Relaxed structures: Fm-3m Au(111) on P2/c LuTaO4(010)

11 cells of Au(111) on 3 of LuTaO4(010), with [1-21] along [100]; the film is strained by +1.5% and −4.9% in the plane and +2.2% along its normal. The learned potential PET-MAD placed the film on the substrate, for up to three pairs of terminations. DFT then relaxed up to 6 Å on each side of the interface, with the rest of the substrate held and the rest of the film rigid, and the same atoms of each slab alone.

The interface (Au55Lu24O96Ta24), relaxed in r2SCAN+rVV10:
199
Lattice="5.0207 0 0 1.5845 15.4834 0 0 0 48" pbc="T T F"
O 3.636 0.193 7.416
O 1.648 2.394 7.416
O 4.164 5.354 7.416
O 2.176 7.555 7.416
O 4.692 10.515 7.416
O 2.704 12.716 7.416
Lu 5.413 3.873 8.377
Lu 5.941 9.034 8.377
Lu 6.469 14.195 8.377
Ta 2.639 1.291 8.502
Ta 3.167 6.453 8.502
Ta 3.695 11.614 8.502
O 1.308 0.048 9.265
O 3.975 2.532 9.267
O 1.836 5.209 9.265
O 4.503 7.693 9.267
O 2.364 10.37 9.265
O 5.031 12.854 9.267
O 1.597 2.609 10.079
O 4.214 5.131 10.081
O 2.125 7.77 10.079
O 4.742 10.292 10.081
O 2.653 12.931 10.079
O 5.27 15.454 10.081
Ta 2.906 3.87 10.771
Ta 3.434 9.031 10.771
Ta 3.962 14.192 10.771
Lu 0.132 1.291 11.13
Lu 5.681 6.452 11.13
Lu 6.209 11.614 11.13
O 1.737 4.706 11.95
O 2.266 9.867 11.95
O 2.794 15.028 11.95
O 4.074 3.035 11.952
O 4.602 8.196 11.952
O 5.13 13.357 11.952
O 3.833 0.47 12.838
O 1.452 2.11 12.838
O 4.361 5.632 12.838
O 1.98 7.271 12.838
O 4.889 10.793 12.838
O 2.508 12.432 12.838
Lu 0.396 3.871 13.649
Lu 0.924 9.032 13.649
Lu 1.452 14.193 13.649
Ta 2.642 1.29 14.028
Ta 3.171 6.451 14.028
Ta 3.699 11.613 14.028
O 1.331 -0.001 14.739
O 3.954 2.581 14.739
O 1.859 5.16 14.739
O 4.482 7.742 14.739
O 2.388 10.322 14.739
O 5.01 12.904 14.739
O 3.689 0.001 15.455
O 1.595 2.58 15.455
O 4.218 5.162 15.455
O 2.123 7.741 15.455
O 4.746 10.323 15.455
O 2.652 12.902 15.455
Ta 2.907 3.871 16.166
Ta 3.435 9.032 16.166
Ta 3.963 14.193 16.166
Lu 0.132 1.29 16.544
Lu 0.66 6.451 16.544
Lu 1.188 11.613 16.544
O 4.097 3.051 17.356
O 1.716 4.691 17.356
O 4.625 8.212 17.356
O 2.244 9.852 17.356
O 5.154 13.373 17.356
O 2.772 15.013 17.356
O 3.833 0.47 18.211
O 1.452 2.11 18.211
O 4.361 5.632 18.211
O 1.98 7.271 18.211
O 4.889 10.793 18.211
O 2.508 12.432 18.211
Lu 0.396 3.871 19.022
Lu 0.924 9.032 19.022
Lu 1.452 14.193 19.022
Ta 2.642 1.29 19.401
Ta 3.171 6.451 19.401
Ta 3.699 11.613 19.401
O 1.331 -0.001 20.112
O 3.954 2.581 20.112
O 1.859 5.16 20.112
O 4.482 7.742 20.112
O 2.388 10.322 20.112
O 5.01 12.904 20.112
O 3.689 0.001 20.828
O 1.595 2.58 20.828
O 4.218 5.162 20.828
O 2.123 7.741 20.828
O 4.746 10.323 20.828
O 2.652 12.902 20.828
Ta 2.907 3.871 21.539
Ta 3.435 9.032 21.539
Ta 3.963 14.193 21.539
Lu 0.132 1.29 21.918
Lu 0.66 6.451 21.918
Lu 1.188 11.613 21.918
O 4.097 3.051 22.729
O 1.716 4.691 22.729
O 4.625 8.212 22.729
O 2.244 9.852 22.729
O 5.154 13.373 22.729
O 2.772 15.013 22.729
O 3.826 0.455 23.59
O 1.46 2.126 23.59
O 4.357 5.621 23.6
O 1.987 7.286 23.603
O 4.881 10.777 23.6
O 2.512 12.444 23.598
Lu 0.402 3.874 24.408
Lu 5.944 9.032 24.412
Lu 6.469 14.191 24.407
Ta 2.643 1.291 24.758
Ta 3.174 6.454 24.771
Ta 3.696 11.611 24.768
O 1.333 0.013 25.441
O 3.955 2.569 25.441
O 4.996 12.895 25.45
O 1.877 5.167 25.453
O 4.474 7.739 25.458
O 2.394 10.326 25.456
O 1.567 2.609 26.256
O 4.268 5.135 26.27
O 2.089 7.76 26.28
O 4.78 10.304 26.274
O 2.604 12.932 26.265
O 5.307 15.455 26.253
Ta 2.92 3.866 26.979
Ta 3.434 9.034 26.986
Ta 3.954 14.198 26.977
Lu 0.134 1.289 27.159
Lu 0.667 6.445 27.21
Lu 6.203 11.621 27.198
O 3.916 2.773 28.072
O 1.926 4.947 28.084
O 4.448 7.964 28.09
O 2.424 10.111 28.088
O 4.947 13.114 28.08
O 2.96 15.293 28.071
Au 2.607 1.369 30.742
Au 5.054 2.769 30.727
Au 4.853 5.587 30.707
Au 2.246 7.005 30.721
Au 4.696 8.394 30.749
Au 2.1 9.825 30.748
Au 4.558 11.213 30.727
Au 1.958 12.629 30.713
Au 1.746 15.451 30.725
Au 2.437 4.19 30.787
Au 4.368 14.03 30.789
Au 4.277 1.281 33.195
Au 1.68 2.692 33.198
Au 4.108 4.098 33.19
Au 1.504 5.512 33.209
Au 3.934 6.911 33.191
Au 1.346 8.322 33.19
Au 3.774 9.724 33.182
Au 1.18 11.137 33.2
Au 3.608 12.538 33.201
Au 6.042 13.947 33.198
Au 3.437 15.357 33.2
Au 0.907 1.177 35.601
Au 3.333 2.585 35.601
Au 0.739 3.993 35.601
Au 3.165 5.4 35.601
Au 5.591 6.808 35.601
Au 2.996 8.215 35.601
Au 5.423 9.623 35.601
Au 2.828 11.03 35.601
Au 5.254 12.438 35.601
Au 2.66 13.846 35.601
Au 5.086 15.253 35.601
Au 2.582 1.17 38.029
Au 5.008 2.577 38.029
Au 2.414 3.985 38.029
Au 4.84 5.393 38.029
Au 2.246 6.8 38.029
Au 4.672 8.208 38.029
Au 2.077 9.615 38.029
Au 4.503 11.023 38.029
Au 1.909 12.431 38.029
Au 4.335 13.838 38.029
Au 1.741 15.246 38.029
Au 4.253 1.159 40.524
Au 1.658 2.567 40.524
Au 4.084 3.974 40.524
Au 1.49 5.382 40.524
Au 3.916 6.79 40.524
Au 1.321 8.197 40.524
Au 3.748 9.605 40.524
Au 1.153 11.012 40.524
Au 3.579 12.42 40.524
Au 6.005 13.828 40.524
Au 3.411 15.235 40.524

The strained slab of Fm-3m Au(111) alone (Au55), relaxed in r2SCAN+rVV10:
55
Lattice="5.0207 0 0 1.5845 15.4834 0 0 0 23.04" pbc="T T F"
Au 2.61 1.371 6.647
Au 5.035 2.778 6.647
Au 2.44 4.186 6.647
Au 4.866 5.593 6.646
Au 2.272 7.001 6.647
Au 4.7 8.408 6.646
Au 2.106 9.817 6.645
Au 4.533 11.223 6.646
Au 1.938 12.632 6.646
Au 4.364 14.038 6.648
Au 1.768 15.447 6.647
Au 4.273 1.322 9.116
Au 1.679 2.731 9.114
Au 4.105 4.138 9.115
Au 1.51 5.546 9.115
Au 3.936 6.953 9.115
Au 1.341 8.361 9.114
Au 3.767 9.768 9.114
Au 1.173 11.175 9.115
Au 3.6 12.583 9.115
Au 6.027 13.99 9.115
Au 3.432 15.399 9.114
Au 0.917 1.283 11.524
Au 3.343 2.69 11.524
Au 0.749 4.098 11.524
Au 3.175 5.506 11.524
Au 5.601 6.913 11.524
Au 3.007 8.321 11.524
Au 5.433 9.728 11.524
Au 2.838 11.136 11.524
Au 5.265 12.543 11.524
Au 2.67 13.951 11.524
Au 5.096 15.359 11.524
Au 2.593 1.275 13.953
Au 5.019 2.683 13.953
Au 2.424 4.09 13.953
Au 4.851 5.498 13.953
Au 2.256 6.906 13.953
Au 4.682 8.313 13.953
Au 2.088 9.721 13.953
Au 4.514 11.128 13.953
Au 1.919 12.536 13.953
Au 4.346 13.944 13.953
Au 1.751 15.351 13.953
Au 4.263 1.265 16.448
Au 1.668 2.672 16.448
Au 4.095 4.08 16.448
Au 1.5 5.488 16.448
Au 3.926 6.895 16.448
Au 1.332 8.303 16.448
Au 3.758 9.71 16.448
Au 1.163 11.118 16.448
Au 3.59 12.525 16.448
Au 6.016 13.933 16.448
Au 3.421 15.341 16.448
